Relaxed structures from a DFT study of these cases:
- a 2-atom Au cluster on bare ZrN(100)
- a single Au adatom on bare ZrN(100)
- a 3-atom Au cluster on bare ZrN(100)
- a 4-atom Au cluster on bare ZrN(100)
- a 5-atom Au cluster on bare ZrN(100)
- a 6-atom Au cluster on bare ZrN(100)

They can include metastable forms and reference structures, such as a clean host or a free molecule. Learned potentials proposed many of the starting structures, and made any amorphous part.

A slab (Au4N52Zr52), relaxed in r2SCAN+rVV10 with the first 52 atoms held:
108
Lattice="11.6696 0 0 0 11.6696 0 0 0 25.4" pbc="T T F"
N 0 0 2
Zr 2.244 0.449 2
N 4.488 0.898 2
Zr 6.732 1.346 2
N 8.977 1.795 2
Zr 11.221 2.244 2
N 1.795 2.693 2
Zr 4.04 3.142 2
N 6.284 3.591 2
Zr 8.528 4.04 2
N 10.772 4.488 2
Zr 1.346 4.937 2
N 3.591 5.386 2
Zr 5.835 5.835 2
N 8.079 6.284 2
Zr 10.323 6.732 2
N 0.898 7.181 2
Zr 3.142 7.63 2
N 5.386 8.079 2
Zr 7.63 8.528 2
N 9.874 8.977 2
Zr 0.449 9.425 2
N 2.693 9.874 2
Zr 4.937 10.323 2
N 7.181 10.772 2
Zr 9.425 11.221 2
Zr 0 0 4.289
N 2.244 0.449 4.289
Zr 4.488 0.898 4.289
N 6.732 1.346 4.289
Zr 8.977 1.795 4.289
N 11.221 2.244 4.289
Zr 1.795 2.693 4.289
N 4.04 3.142 4.289
Zr 6.284 3.591 4.289
N 8.528 4.04 4.289
Zr 10.772 4.488 4.289
N 1.346 4.937 4.289
Zr 3.591 5.386 4.289
N 5.835 5.835 4.289
Zr 8.079 6.284 4.289
N 10.323 6.732 4.289
Zr 0.898 7.181 4.289
N 3.142 7.63 4.289
Zr 5.386 8.079 4.289
N 7.63 8.528 4.289
Zr 9.874 8.977 4.289
N 0.449 9.425 4.289
Zr 2.693 9.874 4.289
N 4.937 10.323 4.289
Zr 7.181 10.772 4.289
N 9.425 11.221 4.289
N 11.667 0.003 6.632
Zr 2.26 0.439 6.563
Zr 6.718 1.325 6.566
Zr 11.21 2.245 6.584
N 1.8 2.685 6.616
Zr 4.055 3.127 6.59
Zr 8.518 4.024 6.554
N 10.767 4.489 6.612
Zr 1.358 4.942 6.581
N 3.599 5.386 6.619
Zr 5.832 5.833 6.572
N 8.081 6.287 6.634
Zr 10.336 6.739 6.586
N 0.912 7.19 6.607
Zr 3.154 7.644 6.583
Zr 7.607 8.544 6.557
N 9.867 8.984 6.618
Zr 0.461 9.434 6.571
Zr 4.937 10.325 6.564
Zr 9.401 11.225 6.585
N 4.481 0.892 6.699
N 8.963 1.797 6.674
N 6.29 3.581 6.68
N 5.389 8.078 6.673
N 2.696 9.877 6.669
N 7.176 10.766 6.699
N 6.715 1.327 8.707
N 4.936 10.32 8.697
Zr 11.66 0.012 8.793
N 2.206 0.487 8.779
Zr 1.789 2.706 8.777
N 8.561 4.098 8.762
Zr 10.784 4.5 8.78
Zr 3.59 5.38 8.789
Zr 8.097 6.287 8.79
Zr 0.9 7.177 8.782
N 7.68 8.514 8.771
Zr 9.886 8.978 8.776
Zr 8.966 1.806 8.906
N 11.209 2.248 8.924
N 4.051 3.114 8.924
Zr 6.298 3.579 8.904
N 1.355 4.941 8.932
N 5.849 5.826 8.901
N 10.32 6.739 8.932
N 3.151 7.633 8.895
Zr 5.385 8.06 8.943
N 0.453 9.436 8.902
Zr 2.673 9.868 8.944
N 9.398 11.225 8.918
Zr 4.476 0.86 9.006
Zr 7.147 10.751 9.005
Au 7.63 2.651 11.314
Au 5.977 9.259 11.339
Au 3.554 10.857 11.343
Au 6.083 0.389 11.43

A slab (Au4N52Zr52), relaxed in r2SCAN+rVV10 with the first 52 atoms held:
108
Lattice="11.6696 0 0 0 11.6696 0 0 0 25.4" pbc="T T F"
N 0 0 2
Zr 2.244 0.449 2
N 4.488 0.898 2
Zr 6.732 1.346 2
N 8.977 1.795 2
Zr 11.221 2.244 2
N 1.795 2.693 2
Zr 4.04 3.142 2
N 6.284 3.591 2
Zr 8.528 4.04 2
N 10.772 4.488 2
Zr 1.346 4.937 2
N 3.591 5.386 2
Zr 5.835 5.835 2
N 8.079 6.284 2
Zr 10.323 6.732 2
N 0.898 7.181 2
Zr 3.142 7.63 2
N 5.386 8.079 2
Zr 7.63 8.528 2
N 9.874 8.977 2
Zr 0.449 9.425 2
N 2.693 9.874 2
Zr 4.937 10.323 2
N 7.181 10.772 2
Zr 9.425 11.221 2
Zr 0 0 4.289
N 2.244 0.449 4.289
Zr 4.488 0.898 4.289
N 6.732 1.346 4.289
Zr 8.977 1.795 4.289
N 11.221 2.244 4.289
Zr 1.795 2.693 4.289
N 4.04 3.142 4.289
Zr 6.284 3.591 4.289
N 8.528 4.04 4.289
Zr 10.772 4.488 4.289
N 1.346 4.937 4.289
Zr 3.591 5.386 4.289
N 5.835 5.835 4.289
Zr 8.079 6.284 4.289
N 10.323 6.732 4.289
Zr 0.898 7.181 4.289
N 3.142 7.63 4.289
Zr 5.386 8.079 4.289
N 7.63 8.528 4.289
Zr 9.874 8.977 4.289
N 0.449 9.425 4.289
Zr 2.693 9.874 4.289
N 4.937 10.323 4.289
Zr 7.181 10.772 4.289
N 9.425 11.221 4.289
Zr 2.228 0.449 6.572
N 4.493 0.899 6.643
Zr 6.763 1.348 6.571
Zr 11.189 2.216 6.574
N 1.789 2.69 6.636
Zr 4.06 3.143 6.578
Zr 8.517 3.997 6.574
N 10.769 4.482 6.628
Zr 1.355 4.94 6.581
N 3.598 5.384 6.611
Zr 5.841 5.821 6.577
N 8.083 6.276 6.637
Zr 10.323 6.74 6.578
N 0.895 7.189 6.606
Zr 3.141 7.631 6.585
N 5.389 8.077 6.616
Zr 7.626 8.543 6.573
N 9.868 8.99 6.636
Zr 0.444 9.444 6.582
N 2.696 9.881 6.617
Zr 4.95 10.328 6.575
Zr 9.412 11.249 6.572
N 11.661 0.005 6.659
N 8.974 1.792 6.714
N 6.292 3.585 6.659
N 7.181 10.773 6.653
N 6.712 1.336 8.723
N 9.427 11.203 8.723
Zr 4.49 0.897 8.803
N 11.205 2.3 8.778
Zr 1.804 2.702 8.795
N 8.584 4.046 8.777
Zr 10.778 4.496 8.779
Zr 3.587 5.389 8.787
Zr 8.085 6.292 8.796
Zr 0.899 7.183 8.779
Zr 5.38 8.073 8.786
Zr 9.875 8.977 8.803
Zr 2.693 9.871 8.787
N 2.239 0.454 8.895
N 4.051 3.137 8.913
N 1.347 4.933 8.924
N 5.844 5.827 8.899
N 10.318 6.733 8.921
N 3.142 7.632 8.93
N 7.629 8.527 8.899
N 0.442 9.44 8.914
N 4.939 10.325 8.9
Zr 0.009 0.001 8.965
Zr 6.278 3.598 8.964
Zr 7.163 10.745 8.976
Zr 8.942 1.742 9.212
Au 7.827 0.07 11.427
Au 10.654 0.791 11.38
Au 7.406 2.958 11.379
Au 9.019 1.859 13.25

A slab (Au4N52Zr52), relaxed in RPBE with the first 52 atoms held:
108
Lattice="11.6696 0 0 0 11.6696 0 0 0 25.4" pbc="T T F"
N 0 0 2
Zr 2.244 0.449 2
N 4.488 0.898 2
Zr 6.732 1.346 2
N 8.977 1.795 2
Zr 11.221 2.244 2
N 1.795 2.693 2
Zr 4.04 3.142 2
N 6.284 3.591 2
Zr 8.528 4.04 2
N 10.772 4.488 2
Zr 1.346 4.937 2
N 3.591 5.386 2
Zr 5.835 5.835 2
N 8.079 6.284 2
Zr 10.323 6.732 2
N 0.898 7.181 2
Zr 3.142 7.63 2
N 5.386 8.079 2
Zr 7.63 8.528 2
N 9.874 8.977 2
Zr 0.449 9.425 2
N 2.693 9.874 2
Zr 4.937 10.323 2
N 7.181 10.772 2
Zr 9.425 11.221 2
Zr 0 0 4.289
N 2.244 0.449 4.289
Zr 4.488 0.898 4.289
N 6.732 1.346 4.289
Zr 8.977 1.795 4.289
N 11.221 2.244 4.289
Zr 1.795 2.693 4.289
N 4.04 3.142 4.289
Zr 6.284 3.591 4.289
N 8.528 4.04 4.289
Zr 10.772 4.488 4.289
N 1.346 4.937 4.289
Zr 3.591 5.386 4.289
N 5.835 5.835 4.289
Zr 8.079 6.284 4.289
N 10.323 6.732 4.289
Zr 0.898 7.181 4.289
N 3.142 7.63 4.289
Zr 5.386 8.079 4.289
N 7.63 8.528 4.289
Zr 9.874 8.977 4.289
N 0.449 9.425 4.289
Zr 2.693 9.874 4.289
N 4.937 10.323 4.289
Zr 7.181 10.772 4.289
N 9.425 11.221 4.289
Zr 2.243 0.438 6.624
N 4.484 0.897 6.642
Zr 6.732 1.347 6.625
N 8.98 1.796 6.642
Zr 11.222 2.255 6.624
Zr 4.034 3.151 6.623
N 6.283 3.595 6.642
Zr 8.537 4.045 6.623
Zr 1.338 4.977 6.619
Zr 5.824 5.836 6.624
Zr 10.363 6.741 6.619
N 0.898 7.181 6.639
Zr 3.103 7.621 6.62
Zr 7.641 8.527 6.624
Zr 0.458 9.386 6.62
Zr 4.928 10.317 6.623
N 7.181 10.768 6.642
Zr 9.431 11.211 6.623
N 1.792 2.704 6.67
N 10.776 4.496 6.687
N 3.583 5.391 6.689
N 8.09 6.287 6.67
N 5.375 8.075 6.668
N 9.882 8.972 6.688
N 2.688 9.867 6.689
N 0.004 11.658 6.668
Zr 4.489 0.898 8.841
Zr 8.976 1.794 8.841
Zr 6.285 3.59 8.841
N 1.34 4.972 8.824
N 10.359 6.738 8.823
N 3.108 7.624 8.827
N 0.453 9.391 8.826
Zr 7.18 10.773 8.841
Zr 11.666 0.016 8.855
Zr 1.799 2.679 8.858
Zr 8.066 6.28 8.859
Zr 5.403 8.083 8.856
N 2.238 0.446 8.99
N 6.732 1.347 9.007
N 11.227 2.247 8.989
N 4.03 3.145 8.984
N 8.531 4.048 8.983
Zr 10.771 4.488 8.972
Zr 3.59 5.386 8.973
N 5.832 5.841 8.991
N 7.633 8.522 8.99
Zr 9.875 8.978 8.973
Zr 2.693 9.871 8.974
N 4.933 10.314 8.985
N 9.435 11.217 8.984
Zr 0.896 7.18 9.545
Au 11.355 5.385 11.608
Au 2.675 5.973 11.607
Au 10.767 8.366 11.61
Au 2.084 8.963 11.607

A slab (Au4N52Zr52), relaxed in PBEsol with the first 52 atoms held:
108
Lattice="11.6696 0 0 0 11.6696 0 0 0 25.4" pbc="T T F"
N 0 0 2
Zr 2.244 0.449 2
N 4.488 0.898 2
Zr 6.732 1.346 2
N 8.977 1.795 2
Zr 11.221 2.244 2
N 1.795 2.693 2
Zr 4.04 3.142 2
N 6.284 3.591 2
Zr 8.528 4.04 2
N 10.772 4.488 2
Zr 1.346 4.937 2
N 3.591 5.386 2
Zr 5.835 5.835 2
N 8.079 6.284 2
Zr 10.323 6.732 2
N 0.898 7.181 2
Zr 3.142 7.63 2
N 5.386 8.079 2
Zr 7.63 8.528 2
N 9.874 8.977 2
Zr 0.449 9.425 2
N 2.693 9.874 2
Zr 4.937 10.323 2
N 7.181 10.772 2
Zr 9.425 11.221 2
Zr 0 0 4.289
N 2.244 0.449 4.289
Zr 4.488 0.898 4.289
N 6.732 1.346 4.289
Zr 8.977 1.795 4.289
N 11.221 2.244 4.289
Zr 1.795 2.693 4.289
N 4.04 3.142 4.289
Zr 6.284 3.591 4.289
N 8.528 4.04 4.289
Zr 10.772 4.488 4.289
N 1.346 4.937 4.289
Zr 3.591 5.386 4.289
N 5.835 5.835 4.289
Zr 8.079 6.284 4.289
N 10.323 6.732 4.289
Zr 0.898 7.181 4.289
N 3.142 7.63 4.289
Zr 5.386 8.079 4.289
N 7.63 8.528 4.289
Zr 9.874 8.977 4.289
N 0.449 9.425 4.289
Zr 2.693 9.874 4.289
N 4.937 10.323 4.289
Zr 7.181 10.772 4.289
N 9.425 11.221 4.289
Zr 2.246 0.438 6.555
N 4.485 0.898 6.583
Zr 6.732 1.346 6.56
N 8.98 1.794 6.582
Zr 11.219 2.255 6.553
N 1.792 2.701 6.609
Zr 4.036 3.15 6.557
N 6.284 3.594 6.583
Zr 8.536 4.043 6.556
N 10.775 4.494 6.626
Zr 1.338 4.972 6.552
N 3.585 5.389 6.628
Zr 5.825 5.834 6.555
N 8.088 6.288 6.609
Zr 10.358 6.741 6.553
Zr 3.107 7.622 6.554
N 5.378 8.075 6.608
Zr 7.642 8.529 6.556
N 9.881 8.974 6.631
Zr 0.457 9.39 6.554
N 2.689 9.868 6.631
Zr 4.928 10.319 6.557
N 7.18 10.768 6.583
Zr 9.429 11.212 6.556
N 0.004 11.662 6.604
N 0.898 7.181 6.676
Zr 11.668 0.011 8.747
Zr 4.491 0.901 8.737
Zr 8.973 1.791 8.736
Zr 6.288 3.587 8.736
N 1.348 4.926 8.707
N 10.312 6.726 8.709
N 3.156 7.63 8.711
N 0.444 9.439 8.713
Zr 7.178 10.775 8.736
Zr 1.796 2.69 8.754
Zr 8.075 6.283 8.753
Zr 5.392 8.082 8.751
N 2.241 0.449 8.865
N 6.732 1.347 8.884
N 11.224 2.244 8.863
N 4.035 3.142 8.865
N 8.527 4.043 8.865
Zr 10.761 4.473 8.852
Zr 3.606 5.378 8.854
N 5.835 5.838 8.865
N 7.631 8.525 8.865
Zr 9.865 8.987 8.857
Zr 2.699 9.886 8.856
N 4.936 10.319 8.866
N 9.431 11.22 8.867
Zr 0.897 7.174 9.228
Au 11.429 5.474 11.347
Au 2.544 6.009 11.344
Au 10.901 8.264 11.343
Au 2.034 8.81 11.337

A slab (Au4N52Zr52), relaxed in RPBE with the first 52 atoms held:
108
Lattice="11.6696 0 0 0 11.6696 0 0 0 25.4" pbc="T T F"
N 0 0 2
Zr 2.244 0.449 2
N 4.488 0.898 2
Zr 6.732 1.346 2
N 8.977 1.795 2
Zr 11.221 2.244 2
N 1.795 2.693 2
Zr 4.04 3.142 2
N 6.284 3.591 2
Zr 8.528 4.04 2
N 10.772 4.488 2
Zr 1.346 4.937 2
N 3.591 5.386 2
Zr 5.835 5.835 2
N 8.079 6.284 2
Zr 10.323 6.732 2
N 0.898 7.181 2
Zr 3.142 7.63 2
N 5.386 8.079 2
Zr 7.63 8.528 2
N 9.874 8.977 2
Zr 0.449 9.425 2
N 2.693 9.874 2
Zr 4.937 10.323 2
N 7.181 10.772 2
Zr 9.425 11.221 2
Zr 0 0 4.289
N 2.244 0.449 4.289
Zr 4.488 0.898 4.289
N 6.732 1.346 4.289
Zr 8.977 1.795 4.289
N 11.221 2.244 4.289
Zr 1.795 2.693 4.289
N 4.04 3.142 4.289
Zr 6.284 3.591 4.289
N 8.528 4.04 4.289
Zr 10.772 4.488 4.289
N 1.346 4.937 4.289
Zr 3.591 5.386 4.289
N 5.835 5.835 4.289
Zr 8.079 6.284 4.289
N 10.323 6.732 4.289
Zr 0.898 7.181 4.289
N 3.142 7.63 4.289
Zr 5.386 8.079 4.289
N 7.63 8.528 4.289
Zr 9.874 8.977 4.289
N 0.449 9.425 4.289
Zr 2.693 9.874 4.289
N 4.937 10.323 4.289
Zr 7.181 10.772 4.289
N 9.425 11.221 4.289
Zr 2.23 0.45 6.618
Zr 6.764 1.348 6.615
Zr 11.189 2.219 6.616
Zr 4.061 3.142 6.625
Zr 8.518 3.998 6.615
Zr 1.355 4.938 6.623
N 3.598 5.384 6.64
Zr 5.841 5.821 6.621
Zr 10.322 6.739 6.622
N 0.895 7.189 6.635
Zr 3.141 7.632 6.627
N 5.389 8.076 6.643
Zr 7.626 8.543 6.616
Zr 0.443 9.445 6.628
N 2.694 9.88 6.645
Zr 4.949 10.328 6.62
Zr 9.413 11.25 6.616
N 11.661 0.006 6.693
N 4.496 0.899 6.672
N 8.975 1.793 6.703
N 1.789 2.689 6.664
N 6.293 3.583 6.693
N 10.768 4.481 6.651
N 8.081 6.275 6.664
N 9.868 8.992 6.665
N 7.182 10.774 6.681
N 6.736 1.341 8.804
Zr 10.775 4.495 8.827
Zr 3.589 5.387 8.845
Zr 8.083 6.296 8.849
Zr 0.898 7.183 8.835
Zr 5.379 8.073 8.841
Zr 2.691 9.871 8.843
N 9.422 11.226 8.803
Zr 4.483 0.895 8.858
N 11.189 2.288 8.853
Zr 1.81 2.704 8.85
N 8.579 4.026 8.853
Zr 9.877 8.97 8.859
Zr 0.003 0.013 9.031
N 2.239 0.456 8.98
N 4.051 3.135 8.998
Zr 6.291 3.596 9.03
N 1.346 4.932 9.002
N 5.846 5.826 8.981
N 10.318 6.732 9.002
N 3.14 7.631 9.008
N 7.631 8.524 8.979
N 0.438 9.439 8.996
N 4.936 10.325 8.979
Zr 7.162 10.743 9.036
Zr 8.935 1.732 9.372
Au 10.682 0.794 11.555
Au 7.398 2.982 11.554
Au 7.767 11.647 11.585
Au 8.967 1.781 13.523

A slab (Au4N52Zr52), relaxed in PBEsol with the first 52 atoms held:
108
Lattice="11.6696 0 0 0 11.6696 0 0 0 25.4" pbc="T T F"
N 0 0 2
Zr 2.244 0.449 2
N 4.488 0.898 2
Zr 6.732 1.346 2
N 8.977 1.795 2
Zr 11.221 2.244 2
N 1.795 2.693 2
Zr 4.04 3.142 2
N 6.284 3.591 2
Zr 8.528 4.04 2
N 10.772 4.488 2
Zr 1.346 4.937 2
N 3.591 5.386 2
Zr 5.835 5.835 2
N 8.079 6.284 2
Zr 10.323 6.732 2
N 0.898 7.181 2
Zr 3.142 7.63 2
N 5.386 8.079 2
Zr 7.63 8.528 2
N 9.874 8.977 2
Zr 0.449 9.425 2
N 2.693 9.874 2
Zr 4.937 10.323 2
N 7.181 10.772 2
Zr 9.425 11.221 2
Zr 0 0 4.289
N 2.244 0.449 4.289
Zr 4.488 0.898 4.289
N 6.732 1.346 4.289
Zr 8.977 1.795 4.289
N 11.221 2.244 4.289
Zr 1.795 2.693 4.289
N 4.04 3.142 4.289
Zr 6.284 3.591 4.289
N 8.528 4.04 4.289
Zr 10.772 4.488 4.289
N 1.346 4.937 4.289
Zr 3.591 5.386 4.289
N 5.835 5.835 4.289
Zr 8.079 6.284 4.289
N 10.323 6.732 4.289
Zr 0.898 7.181 4.289
N 3.142 7.63 4.289
Zr 5.386 8.079 4.289
N 7.63 8.528 4.289
Zr 9.874 8.977 4.289
N 0.449 9.425 4.289
Zr 2.693 9.874 4.289
N 4.937 10.323 4.289
Zr 7.181 10.772 4.289
N 9.425 11.221 4.289
N 11.661 0.005 6.63
Zr 2.228 0.449 6.553
N 4.491 0.899 6.608
Zr 6.759 1.347 6.551
Zr 11.191 2.218 6.555
N 1.791 2.69 6.603
Zr 4.06 3.144 6.558
N 6.292 3.585 6.63
Zr 8.517 4 6.555
N 10.77 4.483 6.594
Zr 1.355 4.939 6.557
N 3.597 5.385 6.581
Zr 5.841 5.822 6.556
N 8.082 6.277 6.603
Zr 10.323 6.739 6.554
N 0.895 7.188 6.576
Zr 3.141 7.631 6.561
N 5.389 8.077 6.585
Zr 7.625 8.543 6.553
N 9.869 8.987 6.603
Zr 0.444 9.443 6.559
N 2.696 9.88 6.586
Zr 4.949 10.327 6.554
N 7.181 10.773 6.624
Zr 9.413 11.245 6.551
N 8.974 1.791 6.702
N 6.698 1.336 8.694
N 11.215 2.31 8.748
Zr 1.804 2.703 8.745
N 8.59 4.058 8.747
Zr 10.779 4.498 8.728
Zr 3.588 5.39 8.739
Zr 8.085 6.292 8.746
Zr 0.9 7.185 8.73
Zr 5.38 8.073 8.737
Zr 2.694 9.871 8.738
N 9.433 11.189 8.694
Zr 4.49 0.896 8.752
Zr 9.874 8.978 8.753
N 2.24 0.453 8.857
N 4.048 3.139 8.873
Zr 6.272 3.6 8.892
N 1.349 4.936 8.878
N 5.842 5.831 8.861
N 10.32 6.734 8.874
N 3.141 7.632 8.885
N 7.628 8.524 8.861
N 0.443 9.436 8.874
N 4.935 10.322 8.862
Zr 7.16 10.741 8.905
Zr 0.013 11.666 8.892
Zr 8.94 1.74 9.124
Au 7.848 0.103 11.34
Au 10.633 0.837 11.293
Au 7.457 2.957 11.292
Au 9.013 1.851 13.191

A slab (Au5N52Zr52), relaxed in r2SCAN+rVV10 with the first 52 atoms held:
109
Lattice="11.6696 0 0 0 11.6696 0 0 0 25.4" pbc="T T F"
N 0 0 2
Zr 2.244 0.449 2
N 4.488 0.898 2
Zr 6.732 1.346 2
N 8.977 1.795 2
Zr 11.221 2.244 2
N 1.795 2.693 2
Zr 4.04 3.142 2
N 6.284 3.591 2
Zr 8.528 4.04 2
N 10.772 4.488 2
Zr 1.346 4.937 2
N 3.591 5.386 2
Zr 5.835 5.835 2
N 8.079 6.284 2
Zr 10.323 6.732 2
N 0.898 7.181 2
Zr 3.142 7.63 2
N 5.386 8.079 2
Zr 7.63 8.528 2
N 9.874 8.977 2
Zr 0.449 9.425 2
N 2.693 9.874 2
Zr 4.937 10.323 2
N 7.181 10.772 2
Zr 9.425 11.221 2
Zr 0 0 4.289
N 2.244 0.449 4.289
Zr 4.488 0.898 4.289
N 6.732 1.346 4.289
Zr 8.977 1.795 4.289
N 11.221 2.244 4.289
Zr 1.795 2.693 4.289
N 4.04 3.142 4.289
Zr 6.284 3.591 4.289
N 8.528 4.04 4.289
Zr 10.772 4.488 4.289
N 1.346 4.937 4.289
Zr 3.591 5.386 4.289
N 5.835 5.835 4.289
Zr 8.079 6.284 4.289
N 10.323 6.732 4.289
Zr 0.898 7.181 4.289
N 3.142 7.63 4.289
Zr 5.386 8.079 4.289
N 7.63 8.528 4.289
Zr 9.874 8.977 4.289
N 0.449 9.425 4.289
Zr 2.693 9.874 4.289
N 4.937 10.323 4.289
Zr 7.181 10.772 4.289
N 9.425 11.221 4.289
Zr 2.231 0.436 6.59
N 4.485 0.894 6.611
Zr 6.742 1.349 6.59
Zr 11.209 2.237 6.564
N 1.786 2.688 6.619
Zr 4.039 3.135 6.578
N 6.291 3.593 6.624
Zr 8.537 4.044 6.562
Zr 1.338 4.941 6.585
N 3.595 5.388 6.616
Zr 5.852 5.838 6.581
N 8.087 6.284 6.647
Zr 10.321 6.732 6.577
Zr 3.134 7.63 6.565
N 5.385 8.078 6.62
Zr 7.638 8.519 6.578
Zr 0.447 9.431 6.554
Zr 4.927 10.322 6.587
N 7.188 10.769 6.619
Zr 9.434 11.238 6.566
N 11.665 0.001 6.669
N 8.977 1.801 6.678
N 10.77 4.488 6.673
N 0.896 7.186 6.661
N 9.875 8.982 6.662
N 2.685 9.867 6.661
N 8.495 4.048 8.748
N 0.428 9.427 8.723
Zr 4.485 0.892 8.785
N 11.26 2.259 8.773
Zr 1.805 2.696 8.784
Zr 6.279 3.589 8.795
Zr 3.595 5.378 8.781
N 3.186 7.601 8.811
Zr 5.393 8.078 8.788
Zr 9.877 8.988 8.839
Zr 7.169 10.775 8.782
N 9.39 11.209 8.799
Zr 11.657 0.008 8.949
N 2.234 0.442 8.914
N 6.74 1.349 8.927
Zr 8.983 1.798 8.949
N 4.042 3.137 8.927
Zr 10.768 4.488 8.878
N 1.339 4.938 8.929
N 5.83 5.832 8.896
Zr 8.078 6.29 8.923
N 10.353 6.75 8.853
Zr 0.907 7.178 8.888
N 7.636 8.541 8.898
Zr 2.679 9.859 8.88
N 4.924 10.314 8.932
Au 10.359 1.014 11.448
Au 9.393 3.429 11.374
Au 1.708 8.403 11.358
Au 11.595 10.395 11.47
Au 8.533 5.947 11.595

A slab (Au5N52Zr52), relaxed in r2SCAN+rVV10 with the first 52 atoms held:
109
Lattice="11.6696 0 0 0 11.6696 0 0 0 25.4" pbc="T T F"
N 0 0 2
Zr 2.244 0.449 2
N 4.488 0.898 2
Zr 6.732 1.346 2
N 8.977 1.795 2
Zr 11.221 2.244 2
N 1.795 2.693 2
Zr 4.04 3.142 2
N 6.284 3.591 2
Zr 8.528 4.04 2
N 10.772 4.488 2
Zr 1.346 4.937 2
N 3.591 5.386 2
Zr 5.835 5.835 2
N 8.079 6.284 2
Zr 10.323 6.732 2
N 0.898 7.181 2
Zr 3.142 7.63 2
N 5.386 8.079 2
Zr 7.63 8.528 2
N 9.874 8.977 2
Zr 0.449 9.425 2
N 2.693 9.874 2
Zr 4.937 10.323 2
N 7.181 10.772 2
Zr 9.425 11.221 2
Zr 0 0 4.289
N 2.244 0.449 4.289
Zr 4.488 0.898 4.289
N 6.732 1.346 4.289
Zr 8.977 1.795 4.289
N 11.221 2.244 4.289
Zr 1.795 2.693 4.289
N 4.04 3.142 4.289
Zr 6.284 3.591 4.289
N 8.528 4.04 4.289
Zr 10.772 4.488 4.289
N 1.346 4.937 4.289
Zr 3.591 5.386 4.289
N 5.835 5.835 4.289
Zr 8.079 6.284 4.289
N 10.323 6.732 4.289
Zr 0.898 7.181 4.289
N 3.142 7.63 4.289
Zr 5.386 8.079 4.289
N 7.63 8.528 4.289
Zr 9.874 8.977 4.289
N 0.449 9.425 4.289
Zr 2.693 9.874 4.289
N 4.937 10.323 4.289
Zr 7.181 10.772 4.289
N 9.425 11.221 4.289
N 0 -0.001 6.617
Zr 2.237 0.438 6.586
N 4.492 0.892 6.621
Zr 6.737 1.36 6.564
Zr 11.211 2.256 6.588
N 1.792 2.697 6.618
Zr 4.042 3.145 6.578
Zr 8.537 4.041 6.555
Zr 1.332 4.945 6.567
N 3.584 5.387 6.643
Zr 5.835 5.835 6.588
N 8.085 6.283 6.647
Zr 10.338 6.725 6.566
Zr 3.132 7.628 6.557
Zr 7.627 8.525 6.579
N 9.878 8.972 6.62
Zr 0.459 9.414 6.587
Zr 4.932 10.309 6.565
N 7.178 10.778 6.619
Zr 9.432 11.232 6.585
N 8.974 1.803 6.665
N 6.288 3.593 6.655
N 10.771 4.493 6.668
N 0.898 7.177 6.668
N 5.381 8.077 6.657
N 2.696 9.866 6.665
N 8.521 4.066 8.728
N 3.146 7.601 8.732
Zr 0 0.001 8.79
Zr 4.481 0.898 8.782
N 6.704 1.304 8.802
Zr 1.797 2.68 8.781
N 1.365 4.905 8.806
Zr 3.588 5.383 8.814
Zr 8.081 6.285 8.819
N 10.304 6.766 8.799
Zr 9.871 8.99 8.783
N 4.966 10.365 8.803
Zr 7.19 10.771 8.78
N 2.249 0.433 8.93
Zr 8.968 1.814 8.888
N 11.219 2.251 8.907
N 4.039 3.139 8.918
Zr 6.281 3.59 8.881
N 5.835 5.835 8.93
Zr 5.389 8.08 8.88
N 7.63 8.528 8.921
N 0.451 9.422 8.899
Zr 2.701 9.855 8.89
N 9.422 11.238 8.932
Zr 10.781 4.498 8.96
Zr 0.889 7.17 8.962
Au 7.47 2.664 11.348
Au 4.163 9.013 11.351
Au 9.524 4.356 11.478
Au 11.643 5.852 11.476
Au 2.09 7.35 11.496
